Relaxed surfaces of Fe5Ni4 (I4/mmm)

Miller indices refer to the conventional cell with roughly a = 2.5 Å, c = 32.3 Å. A slab's termination, or an adsorbate's site, needn't be the most stable one. Unless it was free, the lattice is the bulk crystal's, which may come from another functional.

A (109) slab (20 Fe and 16 Ni atoms, net moment 66 μB), relaxed in RPBE:
36
Lattice="2.5387 0 0 -1.2694 19.9858 0 0 0 20.4568" pbc="T T F"
Fe 0 1.583 7.076
Ni 1.269 3.785 7.115
Fe 0 5.997 7.092
Fe 1.269 12.713 7.145
Fe 1.269 17.139 7.107
Ni 0 19.348 7.112
Fe 1.269 8.266 7.19
Ni 0 10.493 7.193
Ni 0 14.922 7.154
Fe 0 0.047 9.149
Ni 1.269 2.25 9.124
Fe 0 4.47 9.153
Ni 0 8.987 9.235
Fe 1.269 11.192 9.231
Ni 0 13.397 9.189
Fe 1.269 15.611 9.191
Ni 0 17.818 9.151
Fe 1.269 6.781 9.255
Ni 1.269 0.841 11.221
Fe 0 3.047 11.202
Fe 1.269 18.621 11.225
Fe 1.269 5.357 11.304
Ni 0 7.577 11.333
Fe 1.269 9.78 11.308
Ni 0 11.995 11.306
Fe 1.269 14.203 11.266
Ni 0 16.417 11.268
Fe 0 1.561 13.267
Ni 0 6.042 13.342
Ni 0 10.465 13.345
Fe 1.269 12.674 13.35
Ni 0 14.891 13.303
Fe 1.269 17.1 13.311
Ni 0 19.32 13.264
Fe 1.269 3.83 13.365
Fe 1.269 8.244 13.381

A (109) slab with H added as an adsorbate (40 Fe, 1 H and 32 Ni atoms, net moment 133.5 μB), relaxed in RPBE with the first 36 atoms held:
73
Lattice="5.0775 0 0 -1.2694 19.9858 0 0 0 20.4568" pbc="T T F"
Fe 0 1.583 5.826
Fe 2.539 1.583 5.826
Fe 0 5.997 5.842
Fe 2.539 5.997 5.842
Ni 1.269 3.785 5.865
Ni 3.808 3.785 5.865
Fe 1.269 8.266 5.94
Fe 3.808 8.266 5.94
Ni 0 10.493 5.943
Ni 2.539 10.493 5.943
Fe 1.269 12.713 5.895
Fe 3.808 12.713 5.895
Ni 0 14.922 5.904
Ni 2.539 14.922 5.904
Fe 1.269 17.139 5.857
Fe 3.808 17.139 5.857
Ni 0 19.348 5.862
Ni 2.539 19.348 5.862
Fe 0 0.047 7.899
Fe 2.539 0.047 7.899
Ni 1.269 2.25 7.874
Ni 3.808 2.25 7.874
Fe 0 4.47 7.903
Fe 2.539 4.47 7.903
Ni 0 13.397 7.939
Ni 2.539 13.397 7.939
Fe 1.269 15.611 7.941
Fe 3.808 15.611 7.941
Ni 0 17.818 7.901
Ni 2.539 17.818 7.901
Fe 1.269 6.781 8.005
Fe 3.808 6.781 8.005
Ni 0 8.987 7.985
Ni 2.539 8.987 7.985
Fe 1.269 11.192 7.981
Fe 3.808 11.192 7.981
Fe 0.001 3.042 9.939
Ni 1.268 0.841 9.976
Ni 3.81 0.841 9.976
Fe 2.539 3.051 9.96
Fe 1.27 14.2 10.016
Fe 3.809 14.2 10.016
Ni 0 16.414 10.019
Ni 2.539 16.414 10.02
Fe 1.27 18.621 9.976
Fe 3.809 18.619 9.975
Fe 1.271 5.351 10.064
Fe 3.807 5.351 10.064
Ni 0 7.572 10.085
Ni 2.539 7.574 10.089
Fe 1.269 9.777 10.058
Fe 3.809 9.777 10.058
Ni 0 11.995 10.059
Ni 2.539 11.995 10.06
Fe 0.001 1.549 12.035
Fe 2.539 1.537 12.007
Ni -0.002 19.311 12.014
Ni 2.542 19.31 12.014
Fe 1.272 3.833 12.128
Fe 3.807 3.833 12.128
Ni 2.539 6.034 12.095
Ni 0 6.055 12.1
Fe 1.272 8.245 12.138
Fe 3.807 8.245 12.138
Ni 0.001 10.462 12.098
Ni 2.539 10.462 12.098
Fe 1.27 12.668 12.107
Fe 3.809 12.667 12.108
Ni 0.001 14.885 12.055
Ni 2.539 14.884 12.055
Fe 1.27 17.091 12.066
Fe 3.809 17.09 12.068
H -0.001 2.997 13.089

A (109) slab with H added as an adsorbate (40 Fe, 1 H and 32 Ni atoms, net moment 133.4 μB), relaxed in RPBE with the first 36 atoms held:
73
Lattice="5.0775 0 0 -1.2694 19.9858 0 0 0 20.4568" pbc="T T F"
Fe 0 1.583 5.826
Fe 2.539 1.583 5.826
Fe 0 5.997 5.842
Fe 2.539 5.997 5.842
Ni 1.269 3.785 5.865
Ni 3.808 3.785 5.865
Fe 1.269 8.266 5.94
Fe 3.808 8.266 5.94
Ni 0 10.493 5.943
Ni 2.539 10.493 5.943
Fe 1.269 12.713 5.895
Fe 3.808 12.713 5.895
Ni 0 14.922 5.904
Ni 2.539 14.922 5.904
Fe 1.269 17.139 5.857
Fe 3.808 17.139 5.857
Ni 0 19.348 5.862
Ni 2.539 19.348 5.862
Fe 0 0.047 7.899
Fe 2.539 0.047 7.899
Ni 1.269 2.25 7.874
Ni 3.808 2.25 7.874
Fe 0 4.47 7.903
Fe 2.539 4.47 7.903
Ni 0 13.397 7.939
Ni 2.539 13.397 7.939
Fe 1.269 15.611 7.941
Fe 3.808 15.611 7.941
Ni 0 17.818 7.901
Ni 2.539 17.818 7.901
Fe 1.269 6.781 8.005
Fe 3.808 6.781 8.005
Ni 0 8.987 7.985
Ni 2.539 8.987 7.985
Fe 1.269 11.192 7.981
Fe 3.808 11.192 7.981
Ni 1.27 0.84 9.97
Ni 3.808 0.846 9.987
Fe 0.001 3.047 9.95
Fe 2.539 3.046 9.95
Fe 3.808 5.362 10.05
Fe 1.27 14.201 10.016
Fe 3.809 14.201 10.016
Ni 0 16.415 10.018
Ni 2.539 16.415 10.018
Fe 1.27 18.621 9.976
Fe 3.809 18.621 9.976
Fe 1.27 5.346 10.079
Ni 0.001 7.575 10.086
Ni 2.538 7.575 10.086
Fe 1.27 9.779 10.058
Fe 3.808 9.779 10.057
Ni 0 11.996 10.06
Ni 2.539 11.996 10.06
Fe -0.002 1.554 12.024
Fe 2.543 1.553 12.024
Ni 0.001 19.311 12.011
Ni 2.54 19.319 12.013
Fe 3.809 3.844 12.096
Ni -0.001 6.044 12.1
Ni 2.541 6.044 12.1
Fe 1.27 8.24 12.14
Fe 3.809 8.247 12.137
Ni 0.001 10.463 12.098
Ni 2.539 10.463 12.098
Fe 1.27 12.669 12.108
Fe 3.809 12.668 12.108
Ni 0.001 14.887 12.054
Ni 2.539 14.887 12.054
Fe 1.27 17.094 12.064
Fe 3.809 17.093 12.064
Fe 1.27 3.846 12.16
H 1.271 2.298 13.05

A (109) slab with H added as an adsorbate (40 Fe, 1 H and 32 Ni atoms, net moment 133.4 μB), relaxed in RPBE with the first 36 atoms held:
73
Lattice="5.0775 0 0 -1.2694 19.9858 0 0 0 20.4568" pbc="T T F"
Fe 0 1.583 5.826
Fe 2.539 1.583 5.826
Fe 0 5.997 5.842
Fe 2.539 5.997 5.842
Ni 1.269 3.785 5.865
Ni 3.808 3.785 5.865
Fe 1.269 8.266 5.94
Fe 3.808 8.266 5.94
Ni 0 10.493 5.943
Ni 2.539 10.493 5.943
Fe 1.269 12.713 5.895
Fe 3.808 12.713 5.895
Ni 0 14.922 5.904
Ni 2.539 14.922 5.904
Fe 1.269 17.139 5.857
Fe 3.808 17.139 5.857
Ni 0 19.348 5.862
Ni 2.539 19.348 5.862
Fe 0 0.047 7.899
Fe 2.539 0.047 7.899
Ni 1.269 2.25 7.874
Ni 3.808 2.25 7.874
Fe 0 4.47 7.903
Fe 2.539 4.47 7.903
Ni 0 13.397 7.939
Ni 2.539 13.397 7.939
Fe 1.269 15.611 7.941
Fe 3.808 15.611 7.941
Ni 0 17.818 7.901
Ni 2.539 17.818 7.901
Fe 1.269 6.781 8.005
Fe 3.808 6.781 8.005
Ni 0 8.987 7.985
Ni 2.539 8.987 7.985
Fe 1.269 11.192 7.981
Fe 3.808 11.192 7.981
Ni 1.27 0.842 9.974
Ni 3.808 0.841 9.974
Fe 0 3.046 9.954
Fe 2.539 3.047 9.955
Ni 0 11.985 10.045
Fe 1.27 14.195 10.023
Fe 3.808 14.195 10.023
Ni 0 16.412 10.019
Ni 2.539 16.414 10.021
Fe 1.27 18.618 9.975
Fe 3.808 18.619 9.975
Fe 1.27 5.356 10.056
Fe 3.809 5.356 10.056
Ni 0 7.576 10.08
Ni 2.539 7.573 10.08
Fe 1.268 9.775 10.063
Fe 3.81 9.774 10.064
Ni 2.539 11.998 10.066
Fe 0.001 1.554 12.024
Fe 2.539 1.555 12.023
Ni 0.001 19.319 12.016
Ni 2.54 19.319 12.017
Fe 1.269 3.824 12.123
Fe 3.809 3.824 12.123
Ni 0.001 6.036 12.093
Ni 2.539 6.034 12.092
Fe 1.265 8.24 12.13
Fe 3.814 8.24 12.131
Ni 2.539 10.449 12.095
Ni 0.001 10.462 12.13
Fe 1.26 12.68 12.114
Fe 3.819 12.68 12.114
Ni 0.001 14.911 12.056
Ni 2.54 14.889 12.054
Fe 1.271 17.102 12.065
Fe 3.808 17.102 12.065
H 0 11.874 13.123

A (109) slab with N added as an adsorbate (40 Fe, 1 N and 32 Ni atoms, net moment 131.3 μB), relaxed in RPBE with the first 36 atoms held:
73
Lattice="5.0775 0 0 -1.2694 19.9858 0 0 0 20.4568" pbc="T T F"
Fe 0 1.583 5.826
Fe 2.539 1.583 5.826
Fe 0 5.997 5.842
Fe 2.539 5.997 5.842
Ni 1.269 3.785 5.865
Ni 3.808 3.785 5.865
Fe 1.269 8.266 5.94
Fe 3.808 8.266 5.94
Ni 0 10.493 5.943
Ni 2.539 10.493 5.943
Fe 1.269 12.713 5.895
Fe 3.808 12.713 5.895
Ni 0 14.922 5.904
Ni 2.539 14.922 5.904
Fe 1.269 17.139 5.857
Fe 3.808 17.139 5.857
Ni 0 19.348 5.862
Ni 2.539 19.348 5.862
Fe 0 0.047 7.899
Fe 2.539 0.047 7.899
Ni 1.269 2.25 7.874
Ni 3.808 2.25 7.874
Fe 0 4.47 7.903
Fe 2.539 4.47 7.903
Ni 0 13.397 7.939
Ni 2.539 13.397 7.939
Fe 1.269 15.611 7.941
Fe 3.808 15.611 7.941
Ni 0 17.818 7.901
Ni 2.539 17.818 7.901
Fe 1.269 6.781 8.005
Fe 3.808 6.781 8.005
Ni 0 8.987 7.985
Ni 2.539 8.987 7.985
Fe 1.269 11.192 7.981
Fe 3.808 11.192 7.981
Fe 2.54 3.051 9.943
Ni 1.261 0.84 9.97
Ni 3.818 0.84 9.97
Fe 0.001 3.028 9.969
Fe 1.27 14.204 10.014
Fe 3.809 14.204 10.015
Ni 0.001 16.415 10.018
Ni 2.539 16.415 10.018
Fe 1.27 18.619 9.981
Fe 3.809 18.616 9.974
Fe 1.27 5.348 10.076
Fe 3.81 5.348 10.076
Ni 0.001 7.571 10.082
Ni 2.54 7.573 10.088
Fe 1.271 9.782 10.058
Fe 3.809 9.782 10.058
Ni 0.001 12 10.059
Ni 2.54 12 10.059
Fe 2.54 1.528 11.93
Ni -0.003 19.312 12.009
Ni 2.545 19.312 12.009
Fe 0.002 1.545 12.074
Fe 1.304 3.858 12.146
Fe 3.775 3.858 12.145
Ni 0.001 6.093 12.095
Ni 2.54 6.062 12.094
Fe 1.272 8.275 12.129
Fe 3.808 8.276 12.129
Ni 0.002 10.48 12.099
Ni 2.54 10.482 12.099
Fe 1.27 12.679 12.108
Fe 3.81 12.677 12.11
Ni 0.001 14.888 12.055
Ni 2.54 14.888 12.055
Fe 1.271 17.088 12.068
Fe 3.809 17.091 12.065
N 0.001 3.037 13.065

A (109) slab with N added as an adsorbate (40 Fe, 1 N and 32 Ni atoms, net moment 131.8 μB), relaxed in RPBE with the first 36 atoms held:
73
Lattice="5.0775 0 0 -1.2694 19.9858 0 0 0 20.4568" pbc="T T F"
Fe 0 1.583 5.826
Fe 2.539 1.583 5.826
Fe 0 5.997 5.842
Fe 2.539 5.997 5.842
Ni 1.269 3.785 5.865
Ni 3.808 3.785 5.865
Fe 1.269 8.266 5.94
Fe 3.808 8.266 5.94
Ni 0 10.493 5.943
Ni 2.539 10.493 5.943
Fe 1.269 12.713 5.895
Fe 3.808 12.713 5.895
Ni 0 14.922 5.904
Ni 2.539 14.922 5.904
Fe 1.269 17.139 5.857
Fe 3.808 17.139 5.857
Ni 0 19.348 5.862
Ni 2.539 19.348 5.862
Fe 0 0.047 7.899
Fe 2.539 0.047 7.899
Ni 1.269 2.25 7.874
Ni 3.808 2.25 7.874
Fe 0 4.47 7.903
Fe 2.539 4.47 7.903
Ni 0 13.397 7.939
Ni 2.539 13.397 7.939
Fe 1.269 15.611 7.941
Fe 3.808 15.611 7.941
Ni 0 17.818 7.901
Ni 2.539 17.818 7.901
Fe 1.269 6.781 8.005
Fe 3.808 6.781 8.005
Ni 0 8.987 7.985
Ni 2.539 8.987 7.985
Fe 1.269 11.192 7.981
Fe 3.808 11.192 7.981
Ni 1.27 0.835 9.996
Ni 3.809 0.843 9.996
Fe 0.004 3.027 9.957
Fe 2.537 3.027 9.957
Fe 3.809 5.365 10.042
Fe 1.269 14.195 10.013
Fe 3.809 14.196 10.013
Ni 0.001 16.406 10.014
Ni 2.539 16.402 10.012
Fe 1.274 18.606 9.971
Fe 3.805 18.607 9.972
Fe 1.27 5.347 10.069
Ni 0.002 7.577 10.086
Ni 2.538 7.577 10.086
Fe 1.27 9.781 10.057
Fe 3.809 9.78 10.057
Ni 0.001 11.995 10.06
Ni 2.539 11.995 10.06
Fe 3.809 3.883 12.031
Ni 0.001 19.265 11.998
Ni 2.54 19.293 12.006
Fe -0.012 1.497 12.067
Fe 2.554 1.498 12.066
Fe 1.271 3.86 12.147
Ni 0.005 6.064 12.088
Ni 2.535 6.064 12.088
Fe 1.27 8.258 12.138
Fe 3.809 8.262 12.135
Ni 0.001 10.468 12.099
Ni 2.539 10.468 12.099
Fe 1.27 12.665 12.112
Fe 3.809 12.664 12.111
Ni 0.001 14.872 12.053
Ni 2.54 14.869 12.052
Fe 1.274 17.064 12.059
Fe 3.805 17.064 12.059
N 1.27 2.32 13.054

A (109) slab (40 Fe and 32 Ni atoms, net moment 133.8 μB), relaxed in RPBE with the first 36 atoms held:
72
Lattice="5.0775 0 0 -1.2694 19.9858 0 0 0 20.4568" pbc="T T F"
Fe 0 1.583 5.826
Fe 2.539 1.583 5.826
Fe 0 5.997 5.842
Fe 2.539 5.997 5.842
Ni 1.269 3.785 5.865
Ni 3.808 3.785 5.865
Fe 1.269 8.266 5.94
Fe 3.808 8.266 5.94
Ni 0 10.493 5.943
Ni 2.539 10.493 5.943
Fe 1.269 12.713 5.895
Fe 3.808 12.713 5.895
Ni 0 14.922 5.904
Ni 2.539 14.922 5.904
Fe 1.269 17.139 5.857
Fe 3.808 17.139 5.857
Ni 0 19.348 5.862
Ni 2.539 19.348 5.862
Fe 0 0.047 7.899
Fe 2.539 0.047 7.899
Ni 1.269 2.25 7.874
Ni 3.808 2.25 7.874
Fe 0 4.47 7.903
Fe 2.539 4.47 7.903
Ni 0 13.397 7.939
Ni 2.539 13.397 7.939
Fe 1.269 15.611 7.941
Fe 3.808 15.611 7.941
Ni 0 17.818 7.901
Ni 2.539 17.818 7.901
Fe 1.269 6.781 8.005
Fe 3.808 6.781 8.005
Ni 0 8.987 7.985
Ni 2.539 8.987 7.985
Fe 1.269 11.192 7.981
Fe 3.808 11.192 7.981
Ni 1.27 0.84 9.973
Ni 3.809 0.84 9.974
Fe 0.001 3.043 9.953
Fe 2.539 3.043 9.953
Fe 1.27 14.199 10.015
Fe 3.809 14.199 10.015
Ni 0 16.413 10.019
Ni 2.539 16.413 10.019
Fe 1.27 18.617 9.974
Fe 3.809 18.617 9.974
Fe 1.27 5.355 10.054
Fe 3.809 5.355 10.052
Ni 0.001 7.576 10.085
Ni 2.539 7.576 10.085
Fe 1.27 9.777 10.058
Fe 3.809 9.777 10.057
Ni 0.001 11.993 10.059
Ni 2.539 11.994 10.059
Fe 0.002 1.545 12.022
Fe 2.539 1.545 12.022
Ni 0.001 19.31 12.014
Ni 2.54 19.31 12.014
Fe 1.27 3.822 12.122
Fe 3.809 3.82 12.114
Ni 0 6.037 12.092
Ni 2.541 6.037 12.092
Fe 1.27 8.237 12.138
Fe 3.809 8.24 12.137
Ni 0.001 10.459 12.097
Ni 2.539 10.459 12.097
Fe 1.27 12.666 12.107
Fe 3.809 12.665 12.107
Ni 0.001 14.884 12.053
Ni 2.54 14.883 12.053
Fe 1.27 17.09 12.067
Fe 3.809 17.09 12.067
